Relaxed structures from a DFT study of the reaction O-H* + O-Hf(NEtMe)3* → (O)2Hf(NEtMe)2* + HNEtMe (later ligand exchange; following O-H* + Hf(NEtMe)4 → O-Hf(NEtMe)3* + HNEtMe; the grafted Hf is bonded to two O and one OH of the surface) on hydroxylated monoclinic HfO2(001), with 7.6 bridging OH per nm²

They can include metastable forms and reference structures, such as a clean host or a free molecule. Learned potentials proposed many of the starting structures, and made any amorphous part.

A slab (C9H39Hf33N3O72), relaxed in r2SCAN+rVV10 with the first 36 atoms held:
156
Lattice="10.179 0 0 0 10.3684 0 0 0 30" pbc="T T F"
H 3.292 1.962 6
H 8.381 1.962 6.001
H 3.289 7.146 6
H 8.379 7.145 6
O 3.831 1.323 6.473
O 8.92 1.323 6.473
O 3.829 6.508 6.472
O 8.919 6.507 6.472
H 0.565 0.193 6.641
H 5.654 0.192 6.641
H 0.564 5.377 6.64
H 5.653 5.374 6.643
O 4.339 3.886 6.775
O 9.429 3.885 6.775
O 4.34 9.069 6.774
O 9.429 9.069 6.774
O 1.188 0.791 7.1
O 6.277 0.791 7.099
O 1.187 5.975 7.099
O 6.276 5.973 7.1
Hf 2.993 4.966 7.691
Hf 8.083 4.966 7.691
Hf 2.994 10.15 7.691
Hf 8.083 10.15 7.691
Hf 5.069 2.405 7.925
Hf 10.159 2.406 7.925
Hf 5.069 7.59 7.924
Hf 10.158 7.59 7.924
O 1.733 3.438 8.218
O 6.823 3.437 8.218
O 1.733 8.621 8.218
O 6.823 8.621 8.218
O 3.591 1.225 9.029
O 8.681 1.225 9.029
O 3.591 6.409 9.028
O 8.681 6.409 9.028
O 4.036 3.888 9.317
O 9.12 3.887 9.32
O 4.034 9.071 9.307
O 9.124 9.07 9.307
O 0.818 1.641 9.828
O 5.902 1.649 9.834
O 0.816 6.822 9.831
O 5.903 6.829 9.842
Hf 2.464 2.769 10.201
Hf 7.544 2.78 10.211
Hf 2.462 7.952 10.195
Hf 7.555 7.956 10.202
Hf 4.697 0.219 10.648
Hf 9.786 0.22 10.65
Hf 4.715 5.395 10.667
Hf 9.786 5.402 10.657
O 1.297 4.256 10.947
O 1.29 9.437 10.94
O 6.389 9.448 10.935
O 6.397 4.263 10.969
O 3.13 1.326 11.587
O 8.214 1.333 11.598
O 3.134 6.511 11.601
O 8.221 6.51 11.603
O 3.625 3.837 11.887
O 8.712 3.851 11.904
O 3.615 9.026 11.859
O 8.711 9.017 11.867
O 0.357 0.911 12.517
O 5.451 0.902 12.526
O 0.371 6.09 12.526
O 5.449 6.074 12.56
Hf 2.048 4.94 12.813
Hf 2.046 10.137 12.805
Hf 7.145 10.131 12.808
Hf 7.174 4.962 12.879
Hf 4.273 7.588 13.246
Hf 4.307 2.397 13.274
Hf 9.356 2.399 13.277
Hf 9.362 7.565 13.272
O 0.865 3.495 13.614
O 5.981 3.499 13.634
O 0.854 8.687 13.633
O 5.935 8.687 13.597
O 2.733 1.266 14.142
O 7.785 1.284 14.169
O 2.692 6.461 14.177
O 7.81 6.494 14.186
O 3.163 9.125 14.414
O 8.251 9.134 14.408
O 3.173 3.936 14.454
O 8.302 3.977 14.531
O 10.101 1.678 15.202
O 5.007 1.764 15.274
O 10.1 6.928 15.276
O 4.938 6.968 15.254
Hf 1.615 2.754 15.508
Hf 1.669 7.939 15.501
Hf 6.749 7.914 15.501
Hf 6.795 2.773 15.556
Hf 3.772 5.391 15.744
Hf 3.749 0.221 15.759
Hf 8.826 0.184 15.772
Hf 8.922 5.418 16.043
O 5.55 4.414 16.287
O 0.501 9.585 16.291
O 5.559 9.574 16.319
O 0.491 4.222 16.401
H 6.189 5.101 16.633
O 2.409 1.298 16.695
O 7.491 1.258 16.714
O 7.292 6.389 16.669
H 1.113 10.214 16.728
O 2.35 6.374 16.75
H 6.187 10.191 16.75
O 8.011 8.949 16.938
O 2.935 3.83 17.05
O 2.926 8.984 16.957
O 7.946 3.808 17.085
H 8.529 8.275 17.388
H 3.549 8.387 17.381
H 3.487 3.158 17.464
H 8.441 3.132 17.559
H 10.157 2.124 17.808
H 1.061 7.758 18.107
Hf 1.4 4.931 18.207
N 9.785 6.196 18.316
H 9.687 8.343 18.645
H 5.073 3.916 18.746
C 0.192 7.492 18.707
C 10.175 2.143 18.906
H 7.144 7.113 18.888
H 4.456 6.874 18.972
H 0.086 10.357 18.986
H 1.669 0.776 19.065
H 8.32 4.905 19.108
H 9.121 2.157 19.241
N 0.664 3.361 19.329
H 2.878 7.612 19.289
C 0.631 0.843 19.396
C 8.823 5.828 19.396
N 2.891 5.522 19.539
C 3.549 6.812 19.602
C 7.777 6.884 19.743
C 5.06 4.25 19.786
H 5.683 5.141 19.838
H 0.529 7.464 19.756
H 8.223 7.809 20.113
H 3.084 3.574 20.26
C 3.641 4.514 20.289
H 9.389 5.617 20.315
H 5.537 3.477 20.393
H 0.591 0.759 20.482
H 7.149 6.498 20.549
H 3.874 7.043 20.628
C 0.614 3.484 20.781
H 9.756 3.405 21.141
H 1.008 4.451 21.1
H 1.199 2.711 21.294
H 3.697 4.812 21.35

A slab (C9H39Hf33N3O72), relaxed in r2SCAN+rVV10 with the first 36 atoms held:
156
Lattice="10.179 0 0 0 10.3684 0 0 0 30" pbc="T T F"
H 3.292 1.962 6
H 8.381 1.962 6.001
H 3.289 7.146 6
H 8.379 7.145 6
O 3.831 1.323 6.473
O 8.92 1.323 6.473
O 3.829 6.508 6.472
O 8.919 6.507 6.472
H 0.565 0.193 6.641
H 5.654 0.192 6.641
H 0.564 5.377 6.64
H 5.653 5.374 6.643
O 4.339 3.886 6.775
O 9.429 3.885 6.775
O 4.34 9.069 6.774
O 9.429 9.069 6.774
O 1.188 0.791 7.1
O 6.277 0.791 7.099
O 1.187 5.975 7.099
O 6.276 5.973 7.1
Hf 2.993 4.966 7.691
Hf 8.083 4.966 7.691
Hf 2.994 10.15 7.691
Hf 8.083 10.15 7.691
Hf 5.069 2.405 7.925
Hf 10.159 2.406 7.925
Hf 5.069 7.59 7.924
Hf 10.158 7.59 7.924
O 1.733 3.438 8.218
O 6.823 3.437 8.218
O 1.733 8.621 8.218
O 6.823 8.621 8.218
O 3.591 1.225 9.029
O 8.681 1.225 9.029
O 3.591 6.409 9.028
O 8.681 6.409 9.028
O 4.036 3.888 9.317
O 9.12 3.887 9.32
O 4.034 9.071 9.307
O 9.124 9.069 9.307
O 0.818 1.64 9.827
O 5.902 1.649 9.834
O 0.816 6.821 9.831
O 5.904 6.829 9.842
Hf 2.464 2.77 10.201
Hf 7.543 2.781 10.21
Hf 2.462 7.952 10.195
Hf 7.555 7.956 10.202
Hf 4.697 0.219 10.648
Hf 9.786 0.221 10.649
Hf 4.715 5.395 10.667
Hf 9.786 5.402 10.657
O 1.296 4.255 10.949
O 1.289 9.436 10.941
O 6.389 9.447 10.935
O 6.397 4.264 10.969
O 3.131 1.326 11.586
O 8.215 1.333 11.596
O 3.134 6.511 11.601
O 8.221 6.51 11.604
O 3.625 3.838 11.887
O 8.713 3.852 11.903
O 3.615 9.026 11.86
O 8.711 9.018 11.868
O 0.359 0.914 12.515
O 5.451 0.902 12.525
O 0.372 6.093 12.526
O 5.449 6.075 12.56
Hf 2.048 4.94 12.814
Hf 2.046 10.137 12.806
Hf 7.144 10.132 12.808
Hf 7.174 4.962 12.878
Hf 4.273 7.589 13.248
Hf 4.307 2.397 13.274
Hf 9.358 2.4 13.276
Hf 9.362 7.566 13.273
O 0.864 3.497 13.617
O 5.981 3.498 13.632
O 0.851 8.692 13.638
O 5.935 8.688 13.6
O 2.733 1.267 14.142
O 7.788 1.285 14.165
O 2.692 6.462 14.178
O 7.81 6.494 14.188
O 3.162 9.125 14.414
O 8.25 9.134 14.409
O 3.173 3.936 14.455
O 8.302 3.978 14.53
O 10.103 1.675 15.2
O 5.009 1.762 15.271
O 10.099 6.93 15.274
O 4.937 6.967 15.257
Hf 1.616 2.752 15.511
Hf 1.669 7.939 15.505
Hf 6.749 7.915 15.505
Hf 6.796 2.772 15.552
Hf 3.769 5.391 15.746
Hf 3.752 0.218 15.76
Hf 8.829 0.181 15.77
Hf 8.919 5.421 16.036
O 5.551 4.414 16.284
O 0.503 9.588 16.305
O 5.563 9.574 16.322
O 0.482 4.218 16.405
H 6.189 5.1 16.631
O 2.413 1.293 16.695
O 7.488 1.254 16.704
O 2.342 6.369 16.748
O 7.292 6.388 16.672
H 1.119 10.221 16.731
H 6.192 10.196 16.746
O 8.018 8.948 16.941
O 2.928 3.827 17.047
O 2.932 8.979 16.956
O 7.95 3.807 17.085
H 8.541 8.274 17.386
H 3.555 8.382 17.381
H 8.476 3.142 17.54
H 3.478 3.158 17.467
H 0.042 2.031 17.818
H 1.09 7.76 18.126
Hf 1.381 4.927 18.208
N 9.791 6.222 18.322
H 5.114 3.918 18.69
C 0.215 7.51 18.722
H 9.726 8.375 18.66
C 0.18 2.019 18.908
H 4.467 6.848 18.925
H 7.164 7.161 18.897
H 8.705 0.637 19.102
H 0.959 1.261 19.094
H 8.312 4.939 19.096
N 0.657 3.337 19.311
H 2.9 7.589 19.286
C 8.824 5.851 19.398
H 8.265 2.3 19.471
N 2.909 5.497 19.516
C 9.061 1.557 19.571
C 3.574 6.783 19.576
C 5.095 4.24 19.734
H 5.71 5.137 19.798
C 7.79 6.915 19.753
H 0.547 7.469 19.772
H 8.244 7.831 20.135
H 3.127 3.535 20.192
C 3.673 4.481 20.24
H 5.578 3.465 20.334
H 9.386 5.619 20.315
H 9.204 1.357 20.633
H 7.151 6.528 20.55
H 3.924 7.003 20.596
C 0.686 3.45 20.766
H 1.164 4.383 21.068
H 1.246 2.621 21.227
H 9.857 3.445 21.197
H 3.728 4.754 21.308

A slab (C9H39Hf33N3O72), relaxed in r2SCAN+rVV10 with the first 36 atoms held:
156
Lattice="10.179 0 0 0 10.3684 0 0 0 30" pbc="T T F"
H 3.292 1.962 6
H 8.381 1.962 6.001
H 3.289 7.146 6
H 8.379 7.145 6
O 3.831 1.323 6.473
O 8.92 1.323 6.473
O 3.829 6.508 6.472
O 8.919 6.507 6.472
H 0.565 0.193 6.641
H 5.654 0.192 6.641
H 0.564 5.377 6.64
H 5.653 5.374 6.643
O 4.339 3.886 6.775
O 9.429 3.885 6.775
O 4.34 9.069 6.774
O 9.429 9.069 6.774
O 1.188 0.791 7.1
O 6.277 0.791 7.099
O 1.187 5.975 7.099
O 6.276 5.973 7.1
Hf 2.993 4.966 7.691
Hf 8.083 4.966 7.691
Hf 2.994 10.15 7.691
Hf 8.083 10.15 7.691
Hf 5.069 2.405 7.925
Hf 10.159 2.406 7.925
Hf 5.069 7.59 7.924
Hf 10.158 7.59 7.924
O 1.733 3.438 8.218
O 6.823 3.437 8.218
O 1.733 8.621 8.218
O 6.823 8.621 8.218
O 3.591 1.225 9.029
O 8.681 1.225 9.029
O 3.591 6.409 9.028
O 8.681 6.409 9.028
O 4.036 3.888 9.317
O 9.12 3.887 9.321
O 4.034 9.071 9.307
O 9.124 9.07 9.308
O 0.819 1.639 9.826
O 5.903 1.649 9.833
O 0.817 6.82 9.831
O 5.904 6.828 9.841
Hf 2.463 2.769 10.202
Hf 7.544 2.78 10.211
Hf 2.463 7.952 10.195
Hf 7.555 7.956 10.202
Hf 4.698 0.219 10.648
Hf 9.786 0.22 10.65
Hf 4.715 5.395 10.668
Hf 9.787 5.403 10.658
O 1.288 9.434 10.942
O 6.389 9.447 10.935
O 1.296 4.254 10.95
O 6.396 4.262 10.971
O 3.13 1.326 11.586
O 8.216 1.333 11.596
O 3.134 6.511 11.601
O 8.222 6.509 11.603
O 3.625 3.838 11.888
O 8.712 3.852 11.905
O 3.615 9.027 11.859
O 8.71 9.017 11.869
O 0.359 0.914 12.515
O 5.453 0.906 12.523
O 0.372 6.092 12.528
O 5.45 6.076 12.558
Hf 2.049 4.94 12.816
Hf 2.045 10.136 12.806
Hf 7.145 10.132 12.809
Hf 7.174 4.963 12.879
Hf 4.274 7.59 13.247
Hf 4.307 2.397 13.273
Hf 9.359 2.401 13.277
Hf 9.36 7.565 13.274
O 0.866 3.496 13.619
O 5.978 3.504 13.637
O 0.848 8.692 13.642
O 5.933 8.692 13.603
O 2.734 1.266 14.141
O 7.789 1.286 14.165
O 2.693 6.463 14.177
O 7.806 6.498 14.182
O 3.161 9.124 14.413
O 8.251 9.134 14.41
O 3.175 3.937 14.457
O 8.302 3.978 14.533
O 10.108 1.673 15.2
O 5.009 1.759 15.268
O 10.094 6.926 15.285
O 4.94 6.967 15.257
Hf 1.624 2.746 15.511
Hf 1.667 7.937 15.505
Hf 6.753 7.911 15.505
Hf 6.79 2.774 15.552
Hf 3.769 5.395 15.748
Hf 3.755 0.214 15.758
Hf 8.829 0.183 15.769
Hf 8.925 5.409 16.051
O 5.546 4.409 16.306
O 0.497 9.584 16.313
O 5.562 9.572 16.324
O 0.494 4.206 16.413
H 6.188 5.096 16.643
O 2.421 1.294 16.695
O 7.487 1.253 16.705
O 2.333 6.369 16.745
O 7.294 6.381 16.666
H 1.116 10.215 16.737
H 6.191 10.192 16.75
O 8.015 8.951 16.943
O 2.925 8.978 16.952
O 2.952 3.837 17.053
O 7.952 3.79 17.084
H 8.565 8.293 17.379
H 3.542 8.38 17.384
H 8.462 3.105 17.527
H 3.524 3.179 17.463
H 0.026 2.048 17.807
H 0.865 7.819 18.087
Hf 1.4 4.905 18.211
N 9.758 6.125 18.334
H 4.417 6.92 18.842
C 0.093 7.441 18.754
H 9.506 8.221 18.827
C 0.218 1.994 18.887
H 7.141 6.917 18.895
H 0.973 1.2 19.011
H 8.693 0.678 19.117
H 8.404 4.715 19.103
H 2.815 7.621 19.178
N 0.769 3.276 19.308
H 4.788 4.567 19.327
C 8.834 5.663 19.414
N 2.926 5.549 19.495
C 3.527 6.864 19.505
C 9.113 1.564 19.599
H 8.349 2.346 19.565
H 3.433 3.549 19.815
C 7.703 6.621 19.78
H 0.535 7.385 19.763
C 3.878 4.541 19.958
H 9.42 5.466 20.326
H 8.057 7.516 20.295
H 7.021 6.106 20.462
H 3.874 7.165 20.502
H 9.297 1.319 20.645
C 0.954 3.303 20.754
H 1.565 2.454 21.102
H 1.453 4.225 21.054
H 10.178 3.261 21.291
C 4.303 4.666 21.419
H 4.852 5.589 21.606
H 4.956 3.834 21.692
H 3.434 4.651 22.08

A slab (C9H39Hf33N3O72), relaxed in r2SCAN+rVV10 with the first 36 atoms held:
156
Lattice="10.179 0 0 0 10.3684 0 0 0 30" pbc="T T F"
H 3.292 1.962 6
H 8.381 1.962 6.001
H 3.289 7.146 6
H 8.379 7.145 6
O 3.831 1.323 6.473
O 8.92 1.324 6.473
O 3.829 6.508 6.472
O 8.919 6.507 6.472
H 0.565 0.193 6.641
H 5.654 0.192 6.641
H 0.564 5.377 6.64
H 5.653 5.374 6.643
O 4.339 3.886 6.775
O 9.429 3.885 6.775
O 4.34 9.07 6.774
O 9.429 9.07 6.774
O 1.188 0.791 7.1
O 6.277 0.791 7.099
O 1.187 5.975 7.099
O 6.276 5.973 7.1
Hf 2.993 4.966 7.691
Hf 8.083 4.966 7.691
Hf 2.994 10.15 7.691
Hf 8.083 10.15 7.691
Hf 5.069 2.406 7.925
Hf 10.158 2.406 7.924
Hf 5.069 7.59 7.924
Hf 10.158 7.59 7.924
O 1.733 3.438 8.218
O 6.823 3.437 8.218
O 1.733 8.621 8.218
O 6.823 8.621 8.218
O 3.591 1.225 9.029
O 8.681 1.225 9.029
O 3.592 6.409 9.028
O 8.681 6.409 9.028
O 4.031 3.886 9.319
O 9.127 3.888 9.315
O 4.034 9.07 9.309
O 9.124 9.071 9.306
O 0.813 1.649 9.834
O 5.906 1.642 9.83
O 0.814 6.829 9.843
O 5.904 6.825 9.832
Hf 2.454 2.781 10.21
Hf 7.554 2.77 10.201
Hf 2.467 7.955 10.203
Hf 7.552 7.952 10.195
Hf 9.787 0.218 10.647
Hf 4.695 0.22 10.651
Hf 4.698 5.402 10.656
Hf 9.805 5.395 10.667
O 6.391 4.262 10.941
O 1.3 9.446 10.936
O 6.38 9.437 10.939
O 1.308 4.265 10.968
O 3.125 1.334 11.596
O 8.22 1.324 11.586
O 3.131 6.508 11.605
O 8.224 6.512 11.602
O 8.715 3.835 11.881
O 3.623 3.855 11.9
O 3.62 9.013 11.873
O 8.706 9.026 11.86
O 0.365 0.9 12.523
O 5.442 0.905 12.52
O 5.459 6.085 12.528
O 0.355 6.073 12.564
Hf 7.144 4.946 12.809
Hf 2.056 10.125 12.808
Hf 7.13 10.129 12.805
Hf 2.084 4.966 12.88
Hf 4.271 2.409 13.27
Hf 9.393 2.392 13.266
Hf 4.268 7.556 13.28
Hf 9.366 7.594 13.252
O 0.89 3.493 13.624
O 5.967 3.49 13.595
O 0.85 8.691 13.607
O 5.941 8.674 13.631
O 7.82 1.263 14.137
O 2.698 1.281 14.162
O 2.701 6.501 14.186
O 7.783 6.467 14.182
O 8.272 3.944 14.447
O 3.178 9.123 14.424
O 8.246 9.121 14.413
O 3.21 3.978 14.527
O 5.011 1.704 15.191
O 10.092 1.755 15.267
O 5.001 6.912 15.29
O 10.029 6.979 15.266
Hf 1.692 2.777 15.537
Hf 6.723 2.751 15.492
Hf 1.675 7.9 15.513
Hf 6.746 7.936 15.509
Hf 3.744 0.205 15.745
Hf 8.857 5.405 15.745
Hf 8.83 0.21 15.759
Hf 3.84 5.395 16.083
O 0.461 4.423 16.275
O 0.451 9.581 16.34
O 5.607 9.623 16.258
O 5.611 4.203 16.392
H 1.106 5.111 16.614
H 1.098 10.263 16.629
O 2.391 1.254 16.708
O 7.497 1.298 16.694
O 2.201 6.381 16.693
H 6.223 10.262 16.68
O 7.412 6.373 16.758
O 2.938 8.971 16.885
O 8.075 3.831 17.036
O 7.997 8.981 16.956
O 2.836 3.775 17.065
H 8.634 3.154 17.43
H 8.621 8.388 17.385
H 3.258 3.078 17.574
H 4.942 2.259 17.708
H 5.185 7.93 17.735
H 2.662 9.034 17.802
Hf 6.543 4.88 18.206
H 9.901 7.024 18.178
N 4.632 5.952 18.319
C 4.808 7.384 18.595
H 5.724 1.125 18.797
C 5.196 2.086 18.756
H 3.845 7.836 18.853
H 2.689 5.824 19.12
H 3.632 4.345 19.24
C 9.752 7.345 19.217
H 4.254 1.969 19.323
N 5.987 3.188 19.271
C 3.689 5.425 19.344
H 7.619 7.572 19.255
H 9.875 8.431 19.261
H 5.478 7.571 19.444
N 8.015 5.546 19.517
H 9.99 4.74 19.599
C 8.37 6.938 19.737
H 0.383 6.898 19.795
H 8.689 3.604 19.941
C 9.003 4.641 20.075
H 7.898 1.621 20.45
C 6.227 2.991 20.699
C 4.064 5.752 20.786
H 8.327 7.176 20.814
H 6.392 0.818 20.891
H 5.102 5.481 21
H 3.936 6.808 21.025
C 6.991 1.715 21.053
H 6.768 3.858 21.082
H 5.258 2.974 21.228
H 9.145 4.801 21.156
H 3.424 5.182 21.463
H 7.279 1.732 22.106

A slab (C6H30Hf33N2O72), relaxed in r2SCAN+rVV10 with the first 36 atoms held:
143
Lattice="10.179 0 0 0 10.3684 0 0 0 30" pbc="T T F"
H 3.292 1.962 6
H 8.381 1.962 6.001
H 3.289 7.146 6
H 8.379 7.145 6
O 3.831 1.323 6.473
O 8.92 1.324 6.473
O 3.829 6.508 6.472
O 8.919 6.507 6.472
H 0.565 0.193 6.641
H 5.654 0.192 6.641
H 0.564 5.377 6.64
H 5.653 5.374 6.643
O 4.339 3.886 6.775
O 9.429 3.885 6.775
O 4.34 9.07 6.774
O 9.429 9.07 6.774
O 1.188 0.791 7.1
O 6.277 0.791 7.099
O 1.187 5.975 7.099
O 6.276 5.973 7.1
Hf 2.993 4.966 7.691
Hf 8.083 4.966 7.691
Hf 2.994 10.15 7.691
Hf 8.083 10.15 7.691
Hf 5.069 2.406 7.925
Hf 10.158 2.406 7.924
Hf 5.069 7.59 7.924
Hf 10.158 7.59 7.924
O 1.733 3.438 8.218
O 6.823 3.437 8.218
O 1.733 8.621 8.218
O 6.823 8.621 8.218
O 3.591 1.225 9.029
O 8.681 1.225 9.029
O 3.592 6.409 9.028
O 8.681 6.409 9.028
O 4.032 3.887 9.319
O 9.128 3.891 9.308
O 4.036 9.07 9.307
O 9.122 9.069 9.307
O 5.91 1.635 9.822
O 0.809 1.656 9.84
O 0.811 6.836 9.849
O 5.907 6.817 9.83
Hf 2.456 2.78 10.213
Hf 7.555 2.771 10.194
Hf 2.47 7.954 10.202
Hf 7.55 7.952 10.198
Hf 4.695 0.225 10.649
Hf 9.791 0.21 10.644
Hf 4.692 5.403 10.66
Hf 9.805 5.393 10.667
O 6.373 9.431 10.95
O 1.311 9.451 10.923
O 6.373 4.247 10.953
O 1.317 4.279 10.955
O 3.125 1.329 11.595
O 8.22 1.32 11.582
O 3.124 6.508 11.615
O 8.221 6.511 11.61
O 8.709 3.829 11.848
O 3.628 3.854 11.903
O 3.629 9.008 11.872
O 8.7 9.023 11.863
O 0.357 0.872 12.522
O 5.457 0.932 12.508
O 5.464 6.109 12.52
O 0.342 6.053 12.582
Hf 7.14 4.949 12.801
Hf 2.062 10.128 12.8
Hf 7.135 10.147 12.801
Hf 2.083 4.955 12.877
Hf 9.392 2.388 13.239
Hf 4.286 2.415 13.293
Hf 4.266 7.558 13.287
Hf 9.353 7.584 13.265
O 0.911 3.45 13.572
O 0.851 8.673 13.581
O 5.946 3.547 13.657
O 5.921 8.707 13.66
O 7.814 1.284 14.138
O 2.704 1.279 14.157
O 2.722 6.49 14.209
O 7.749 6.456 14.214
O 8.308 3.934 14.371
O 3.164 9.127 14.412
O 8.241 9.146 14.412
O 3.194 3.971 14.524
O 5.02 1.692 15.192
O 10.088 1.762 15.25
O 5.04 6.884 15.331
O 9.989 7.017 15.265
Hf 1.687 2.755 15.518
Hf 6.75 2.779 15.533
Hf 1.63 7.928 15.495
Hf 6.744 8 15.502
Hf 3.756 0.2 15.743
Hf 8.874 5.328 15.716
Hf 8.822 0.245 15.764
O 0.493 4.457 16.147
Hf 3.747 5.418 16.069
O 0.458 9.601 16.328
O 5.606 9.625 16.308
O 5.434 4.095 16.498
H 1.116 5.188 16.484
O 2.417 1.25 16.706
O 7.423 1.261 16.684
O 2.103 6.383 16.676
H 1.109 10.262 16.652
H 6.233 10.306 16.662
O 7.934 3.942 16.895
O 7.507 6.509 16.857
O 2.957 8.927 16.857
O 8.026 9.017 16.962
O 2.763 3.782 17.072
H 8.672 8.392 17.301
H 3.33 3.093 17.431
H 5.077 7.97 17.842
H 2.83 8.829 17.801
Hf 6.57 5.088 17.876
N 4.545 5.943 18.215
C 4.784 7.318 18.661
H 1.83 5.244 18.855
H 7.221 2.197 18.958
H 3.888 7.76 19.115
H 4.01 4.129 19.151
H 5.555 2.61 19.41
C 3.94 5.201 19.353
H 5.558 7.363 19.448
C 2.485 5.526 19.675
C 6.561 2.417 19.801
N 7.154 4.792 19.808
H 2.339 6.587 19.886
H 7.881 6.772 19.851
H 4.555 5.384 20.246
H 6.492 1.516 20.413
C 7.79 5.894 20.503
C 7.07 3.595 20.614
H 2.192 4.973 20.571
H 8.805 5.634 20.838
H 8.065 3.35 21.021
H 7.218 6.21 21.39
H 6.417 3.764 21.488

A slab (C6H30Hf33N2O72), relaxed in r2SCAN+rVV10 with the first 36 atoms held:
143
Lattice="10.179 0 0 0 10.3684 0 0 0 30" pbc="T T F"
H 3.292 1.962 6
H 8.381 1.962 6.001
H 3.289 7.146 6
H 8.379 7.145 6
O 3.831 1.323 6.473
O 8.92 1.324 6.473
O 3.829 6.508 6.472
O 8.919 6.507 6.472
H 0.565 0.193 6.641
H 5.654 0.192 6.641
H 0.564 5.377 6.64
H 5.653 5.374 6.643
O 4.339 3.886 6.775
O 9.429 3.885 6.775
O 4.34 9.07 6.774
O 9.429 9.07 6.774
O 1.188 0.791 7.1
O 6.277 0.791 7.099
O 1.187 5.975 7.099
O 6.276 5.973 7.1
Hf 2.993 4.966 7.691
Hf 8.083 4.966 7.691
Hf 2.994 10.15 7.691
Hf 8.083 10.15 7.691
Hf 5.069 2.406 7.925
Hf 10.158 2.406 7.924
Hf 5.069 7.59 7.924
Hf 10.158 7.59 7.924
O 1.733 3.438 8.218
O 6.823 3.437 8.218
O 1.733 8.621 8.218
O 6.823 8.621 8.218
O 3.591 1.225 9.029
O 8.681 1.225 9.029
O 3.592 6.409 9.028
O 8.681 6.409 9.028
O 4.032 3.887 9.319
O 9.128 3.891 9.307
O 4.036 9.07 9.308
O 9.122 9.069 9.307
O 5.91 1.636 9.823
O 0.809 1.655 9.84
O 0.811 6.836 9.848
O 5.906 6.819 9.83
Hf 2.456 2.78 10.212
Hf 7.555 2.772 10.193
Hf 2.469 7.954 10.202
Hf 7.55 7.952 10.198
Hf 4.696 0.224 10.65
Hf 9.792 0.21 10.645
Hf 4.692 5.403 10.659
Hf 9.805 5.393 10.666
O 6.376 4.251 10.948
O 6.374 9.432 10.949
O 1.311 9.451 10.924
O 1.317 4.279 10.954
O 3.125 1.329 11.596
O 8.22 1.32 11.583
O 3.124 6.509 11.614
O 8.221 6.511 11.609
O 8.71 3.829 11.847
O 3.627 3.854 11.902
O 3.629 9.008 11.874
O 8.7 9.023 11.864
O 0.357 0.872 12.523
O 5.455 0.928 12.509
O 5.463 6.107 12.522
O 0.342 6.054 12.581
Hf 7.141 4.949 12.799
Hf 2.061 10.127 12.802
Hf 7.136 10.147 12.802
Hf 2.082 4.955 12.875
Hf 9.391 2.388 13.239
Hf 4.284 2.413 13.292
Hf 4.267 7.559 13.287
Hf 9.354 7.584 13.265
O 0.909 3.451 13.573
O 5.948 3.54 13.645
O 0.853 8.672 13.582
O 5.925 8.706 13.658
O 7.814 1.284 14.141
O 2.701 1.277 14.159
O 2.725 6.488 14.208
O 7.749 6.457 14.212
O 8.308 3.934 14.369
O 3.165 9.124 14.418
O 8.243 9.148 14.415
O 3.191 3.968 14.52
O 5.016 1.692 15.192
O 10.086 1.763 15.254
O 5.039 6.89 15.333
O 9.99 7.018 15.263
Hf 1.686 2.755 15.52
Hf 6.749 2.782 15.527
Hf 1.629 7.929 15.498
Hf 6.747 8.002 15.502
Hf 3.755 0.199 15.745
Hf 8.875 5.329 15.714
Hf 8.818 0.249 15.771
Hf 3.743 5.419 16.056
O 0.491 4.454 16.152
O 0.458 9.602 16.33
O 5.608 9.63 16.304
O 5.434 4.111 16.461
H 1.115 5.189 16.483
H 1.109 10.268 16.649
O 2.414 1.248 16.709
O 7.415 1.266 16.689
O 2.094 6.379 16.668
H 6.234 10.314 16.655
O 7.925 3.949 16.893
O 7.518 6.516 16.852
O 2.965 8.921 16.873
O 8.024 9.024 16.967
O 2.767 3.784 17.072
H 8.663 8.393 17.31
H 3.338 3.099 17.432
H 5.041 7.951 17.781
H 2.799 8.854 17.814
Hf 6.558 5.099 17.865
N 4.532 5.926 18.198
C 4.916 7.273 18.622
H 1.806 5.27 18.861
H 6.243 2.818 18.956
H 8.702 2.494 19.116
H 3.964 4.15 19.194
H 5.858 7.28 19.217
H 4.17 7.722 19.289
C 3.913 5.23 19.357
C 2.467 5.608 19.653
N 7.046 4.576 19.761
H 2.347 6.689 19.76
H 7.782 1.222 19.931
C 6.793 3.145 19.863
C 8.045 2.281 19.961
H 4.53 5.428 20.245
H 2.162 5.149 20.597
H 6.108 2.937 20.702
H 7.697 6.256 20.816
H 8.584 2.474 20.89
C 7.589 5.177 20.953
H 8.578 4.783 21.219
H 6.929 5.018 21.82
